Relaxed surfaces of TmFe2Te4 (P-3m1)

Miller indices refer to the conventional cell with roughly a = 4.2 Å, c = 13.9 Å. A slab's termination, or an adsorbate's site, needn't be the most stable one. Unless it was free, the lattice is the bulk crystal's, which may come from another functional.

A (0001) slab (8 Fe, 16 Te and 4 Tm atoms), relaxed in r2SCAN:
28
Lattice="7.394 0 0 0 8.4831 0 0 0 25.8154" pbc="T T F"
Te 2.372 0.003 7.647
Te 6.069 2.118 7.647
Te 2.372 4.245 7.647
Te 6.069 6.359 7.647
Fe 1.161 2.14 8.53
Fe 4.858 4.222 8.53
Fe 1.161 6.381 8.53
Fe 4.858 8.464 8.53
Te 4.884 0 11.169
Te 1.187 2.121 11.169
Te 4.884 4.241 11.169
Te 1.187 6.363 11.169
Tm 7.342 0.005 12.908
Tm 3.645 2.115 12.908
Tm 7.342 4.247 12.908
Tm 3.645 6.357 12.908
Te 2.406 0 14.646
Te 6.103 2.121 14.646
Te 2.406 4.241 14.646
Te 6.103 6.363 14.646
Fe 6.129 2.14 17.285
Fe 2.432 4.222 17.285
Fe 6.129 6.381 17.285
Fe 2.432 8.464 17.285
Te 4.919 0.003 18.169
Te 1.222 2.118 18.169
Te 4.919 4.245 18.169
Te 1.222 6.359 18.169

A (10-14) slab (24 Fe, 48 Te and 12 Tm atoms), relaxed in r2SCAN with the first 28 atoms held:
84
Lattice="8.4831 0 0 0 20.4858 0 0 0 29.1836" pbc="T T F"
Te 0.003 10.344 12.806
Te 4.245 10.344 12.806
Te 4.24 0.192 12.92
Te 8.481 0.192 12.92
Fe 2.141 8.864 13.018
Fe 6.382 8.864 13.018
Tm 2.114 2.293 13.303
Tm 6.356 2.293 13.303
Fe 2.141 16.207 13.588
Fe 6.382 16.207 13.588
Te 4.24 4.393 13.685
Te 8.481 4.393 13.685
Te 0.003 14.727 13.8
Te 4.245 14.727 13.8
Te 2.118 7.694 15.383
Te 6.359 7.694 15.383
Te 2.123 18.028 15.498
Te 6.364 18.028 15.498
Fe 4.222 6.214 15.596
Fe 8.463 6.214 15.596
Tm 0.006 20.128 15.881
Tm 4.248 20.128 15.881
Fe 4.222 13.557 16.165
Fe 8.463 13.557 16.165
Te 2.123 1.743 16.263
Te 6.364 1.743 16.263
Te 2.118 12.077 16.378
Te 6.359 12.077 16.378
Te 4.181 5.835 7.773
Te 8.422 5.835 7.773
Te 4.192 15.674 8.068
Te 8.434 15.674 8.068
Te 4.178 9.962 8.369
Te 8.42 9.962 8.369
Tm 2.056 7.812 8.462
Tm 6.297 7.812 8.462
Te 3.937 20.138 8.73
Te 8.179 20.138 8.73
Fe 2.058 15.344 9.382
Fe 6.3 15.344 9.382
Fe 1.809 0.053 10.262
Fe 6.05 0.053 10.262
Te 2.041 2.771 10.319
Te 6.282 2.771 10.319
Fe 4.2 11.486 10.416
Fe 8.441 11.486 10.416
Te 2.108 12.98 10.529
Te 6.35 12.98 10.529
Tm 4.175 4.899 10.606
Tm 8.416 4.899 10.606
Fe 4.145 18.887 10.905
Fe 8.387 18.887 10.905
Te 2.023 17.366 11.213
Te 6.264 17.366 11.213
Te 2.063 6.954 11.26
Te 6.304 6.954 11.26
Te 0.058 15.467 17.923
Te 4.3 15.467 17.923
Te 0.098 5.055 17.971
Te 4.34 5.055 17.971
Fe 2.217 3.534 18.279
Fe 6.459 3.534 18.279
Tm 2.187 17.522 18.577
Tm 6.429 17.522 18.577
Te 0.013 9.441 18.654
Te 4.254 9.441 18.654
Fe 2.163 10.935 18.767
Fe 6.404 10.935 18.767
Fe 0.312 1.882 18.921
Fe 4.554 1.882 18.921
Te 0.08 19.65 18.865
Te 4.321 19.65 18.865
Fe 0.063 7.078 19.802
Fe 4.304 7.078 19.802
Te 2.425 2.283 20.454
Te 6.666 2.283 20.454
Tm 0.065 14.61 20.722
Tm 4.306 14.61 20.722
Te 2.184 12.459 20.815
Te 6.426 12.459 20.815
Te 2.17 6.747 21.115
Te 6.411 6.747 21.115
Te 2.182 16.586 21.41
Te 6.423 16.586 21.41

A (10-11) slab (24 Fe, 48 Te and 12 Tm atoms), relaxed in r2SCAN with the first 28 atoms held:
84
Lattice="8.4831 0 0 0 29.4582 0 0 0 24.6015" pbc="T T F"
Te 2.118 11.701 11.235
Te 6.359 11.701 11.235
Te 0.003 26.43 11.235
Te 4.245 26.43 11.235
Te 4.24 8 11.523
Te 8.481 8 11.523
Te 2.123 22.729 11.523
Te 6.364 22.729 11.523
Fe 4.222 10.553 12.194
Fe 8.463 10.553 12.194
Fe 2.141 25.282 12.194
Fe 6.382 25.282 12.194
Tm 2.114 6.012 12.301
Tm 6.356 6.012 12.301
Tm 0.006 20.741 12.301
Tm 4.248 20.741 12.301
Fe 4.222 1.47 12.408
Fe 8.463 1.47 12.408
Fe 2.141 16.199 12.408
Fe 6.382 16.199 12.408
Te 4.24 4.023 13.078
Te 8.481 4.023 13.078
Te 2.123 18.752 13.078
Te 6.364 18.752 13.078
Te 2.118 0.322 13.366
Te 6.359 0.322 13.366
Te 0.003 15.051 13.366
Te 4.245 15.051 13.366
Te 2.108 8.512 7.605
Te 6.35 8.512 7.605
Te 0.013 23.241 7.605
Te 4.254 23.241 7.605
Te 4.237 12.105 7.866
Te 8.479 12.105 7.866
Te 2.125 26.834 7.866
Te 6.367 26.834 7.866
Fe 2.105 10.953 8.627
Fe 6.346 10.953 8.627
Fe 0.016 25.682 8.627
Fe 4.258 25.682 8.627
Tm 4.23 6.881 8.827
Tm 8.472 6.881 8.827
Tm 2.132 21.61 8.827
Tm 6.374 21.61 8.827
Te 2.098 4.812 9.527
Te 6.34 4.812 9.527
Te 0.023 19.541 9.527
Te 4.264 19.541 9.527
Te 4.102 1.321 9.877
Te 8.344 1.321 9.877
Te 2.26 16.05 9.877
Te 6.501 16.05 9.877
Fe 1.955 2.441 11.008
Fe 6.197 2.441 11.008
Fe 0.166 17.17 11.008
Fe 4.407 17.17 11.008
Fe 1.955 9.582 13.593
Fe 6.197 9.582 13.593
Fe 0.166 24.311 13.593
Fe 4.407 24.311 13.593
Te 4.102 10.702 14.724
Te 8.344 10.702 14.724
Te 2.26 25.431 14.724
Te 6.501 25.431 14.724
Te 2.098 7.212 15.074
Te 6.34 7.212 15.074
Te 0.023 21.941 15.074
Te 4.264 21.941 15.074
Tm 4.23 5.143 15.774
Tm 8.472 5.143 15.774
Tm 2.132 19.872 15.774
Tm 6.374 19.872 15.774
Fe 2.105 1.07 15.974
Fe 6.346 1.07 15.974
Fe 0.016 15.799 15.974
Fe 4.258 15.799 15.974
Te 2.125 14.648 16.735
Te 6.367 14.648 16.735
Te 4.237 29.377 16.735
Te 8.479 29.377 16.735
Te 2.108 3.511 16.997
Te 6.35 3.511 16.997
Te 0.013 18.24 16.997
Te 4.254 18.24 16.997

A (10-12) slab (16 Fe, 32 Te and 8 Tm atoms), relaxed in r2SCAN with the first 28 atoms held:
56
Lattice="8.4831 0 0 0 16.037 0 0 0 27.0004" pbc="T T F"
Fe 2.141 1.888 10.943
Fe 6.382 1.888 10.943
Te 2.123 8.45 11.541
Te 6.364 8.45 11.541
Te 0.003 0.554 11.62
Te 4.245 0.554 11.62
Tm 0.006 6.338 11.854
Tm 4.248 6.338 11.854
Te 0.003 12.122 12.087
Te 4.245 12.122 12.087
Te 2.123 4.226 12.167
Te 6.364 4.226 12.167
Fe 2.141 10.788 12.765
Fe 6.382 10.788 12.765
Fe 4.222 0.207 14.236
Fe 8.463 0.207 14.236
Te 4.24 6.769 14.833
Te 8.481 6.769 14.833
Te 2.118 14.91 14.913
Te 6.359 14.91 14.913
Tm 2.114 4.657 15.147
Tm 6.356 4.657 15.147
Te 2.118 10.441 15.38
Te 6.359 10.441 15.38
Te 4.24 2.545 15.46
Te 8.481 2.545 15.46
Fe 4.222 9.107 16.057
Fe 8.463 9.107 16.057
Te 0.049 9.848 7.849
Te 4.29 9.848 7.849
Te 2.3 2.314 8.456
Te 6.541 2.314 8.456
Tm 2.169 7.992 8.673
Tm 6.411 7.992 8.673
Te 0.064 5.798 8.881
Te 4.306 5.798 8.881
Te 2.141 13.302 8.858
Te 6.382 13.302 8.858
Fe 0.03 12.025 9.393
Fe 4.272 12.025 9.393
Fe 0.181 3.155 9.795
Fe 4.422 3.155 9.795
Fe 1.94 7.84 17.205
Fe 6.181 7.84 17.205
Fe 2.09 15.007 17.608
Fe 6.332 15.007 17.608
Te 2.057 5.197 18.12
Te 6.298 5.197 18.12
Te 4.222 13.73 18.142
Te 8.463 13.73 18.142
Tm 4.193 3.003 18.328
Tm 8.435 3.003 18.328
Te 4.063 8.681 18.544
Te 8.304 8.681 18.544
Te 2.072 1.147 19.151
Te 6.314 1.147 19.151
